Relaxed crystal structures

ThScPt2 (Fm-3m), relaxed in r2SCAN:
{"group": "Fm-3m", "cell": {"a": 6.98}, "sites": [["Sc", "4a", 0, 0, 0], ["Th", "4b", 0.5, 0.5, 0.5], ["Pt", "8c", 0.25, 0.25, 0.25]]}

ThScIr2 (Fm-3m), relaxed in r2SCAN:
{"group": "Fm-3m", "cell": {"a": 6.85}, "sites": [["Sc", "4a", 0, 0, 0], ["Th", "4b", 0.5, 0.5, 0.5], ["Ir", "8c", 0.25, 0.25, 0.25]]}

Sc4Pt4BiSb3 (P-43m), relaxed in r2SCAN:
{"group": "P-43m", "cell": {"a": 6.385}, "sites": [["Bi", "1a", 0, 0, 0], ["Sb", "3c", 0, 0.5, 0.5], ["Sc", "1b", 0.5, 0.5, 0.5], ["Sc", "3d", 0.5, 0, 0], ["Pt", "4e", 0.2546, 0.2546, 0.2546]]}

PaSc3OsPt3Sb4 (R3m), relaxed in r2SCAN:
{"group": "R3m", "cell": {"a": 9.148, "c": 11.038}, "sites": [["Pa", "3a", 0, 0, 0], ["Os", "3a", 0, 0, 0.2389], ["Sb", "3a", 0, 0, 0.4916], ["Sc", "9b", 0.1678, 0.8322, 0.3313], ["Sb", "9b", 0.8359, 0.1641, 0.1712], ["Pt", "9b", 0.8307, 0.1693, 0.9157]]}

Sc3HfIrPt3BiSb3 (R3m), relaxed in r2SCAN:
{"group": "R3m", "cell": {"a": 9.021, "c": 11.026}, "sites": [["Hf", "3a", 0, 0, 0], ["Ir", "3a", 0, 0, 0.2398], ["Bi", "3a", 0, 0, 0.4964], ["Sc", "9b", 0.166, 0.834, 0.3317], ["Sb", "9b", 0.8351, 0.1649, 0.1671], ["Pt", "9b", 0.8379, 0.1621, 0.9184]]}

Sc3HfIrPt3BiSb3 (R3m), relaxed in PBEsol:
{"group": "R3m", "cell": {"a": 8.967, "c": 10.958}, "sites": [["Hf", "3a", 0, 0, 0], ["Ir", "3a", 0, 0, 0.2405], ["Bi", "3a", 0, 0, 0.4966], ["Sc", "9b", 0.166, 0.834, 0.3319], ["Sb", "9b", 0.835, 0.165, 0.1673], ["Pt", "9b", 0.8376, 0.1624, 0.9184]]}

PaSc3Ir3PtSb3Te (R3m), relaxed in r2SCAN:
{"group": "R3m", "cell": {"a": 9.049, "c": 11.154}, "sites": [["Pa", "3a", 0, 0, 0], ["Pt", "3a", 0, 0, 0.2526], ["Te", "3a", 0, 0, 0.5048], ["Sc", "9b", 0.1668, 0.8332, 0.3349], ["Sb", "9b", 0.8316, 0.1684, 0.165], ["Ir", "9b", 0.8357, 0.1643, 0.9186]]}

ScIrSb (F-43m), relaxed in r2SCAN:
{"group": "F-43m", "cell": {"a": 6.309}, "sites": [["Sc", "4a", 0, 0, 0], ["Sb", "4b", 0.5, 0.5, 0.5], ["Ir", "4c", 0.25, 0.25, 0.25]]}

Sc3ZrIr4BiSb3 (P-43m), relaxed in r2SCAN:
{"group": "P-43m", "cell": {"a": 6.353}, "sites": [["Bi", "1a", 0, 0, 0], ["Sb", "3c", 0, 0.5, 0.5], ["Zr", "1b", 0.5, 0.5, 0.5], ["Sc", "3d", 0.5, 0, 0], ["Ir", "4e", 0.2566, 0.2566, 0.2566]]}

PaSc3Ir4Sb4 (P-43m), relaxed in r2SCAN:
{"group": "P-43m", "cell": {"a": 6.397}, "sites": [["Sb", "1a", 0, 0, 0], ["Sb", "3c", 0, 0.5, 0.5], ["Pa", "1b", 0.5, 0.5, 0.5], ["Sc", "3d", 0.5, 0, 0], ["Ir", "4e", 0.2526, 0.2526, 0.2526]]}
